Relaxed surfaces of MnPS3 (C2/m)

Miller indices refer to the conventional cell with roughly a = 6.1 Å, b = 10.5 Å, c = 7.1 Å, beta = 106.5°. A slab's termination, or an adsorbate's site, needn't be the most stable one. Unless it was free, the lattice is the bulk crystal's, which may come from another functional.

A (001) slab (4 Mn, 4 P and 12 S atoms), relaxed in r2SCAN+rVV10:
20
Lattice="6.0298 0 0 -3.0149 5.2249 0 0 0 24.0032" pbc="T T F"
S 4.976 0 7.135
S 2.035 1.698 7.133
S -0.98 3.527 7.133
P 3.016 0 7.656
Mn -0.002 1.746 8.751
Mn 3.013 3.479 8.751
P 3.017 0 9.853
S 1.051 0 10.363
S 3.996 1.701 10.372
S 0.981 3.524 10.372
S 2.994 0 13.641
S 0.049 1.701 13.631
S 3.064 3.524 13.631
P 1.027 0 14.15
Mn 4.046 1.746 15.252
Mn 1.031 3.479 15.252
P 1.029 0 16.347
S 5.098 0 16.869
S 2.01 1.698 16.87
S -1.005 3.527 16.87
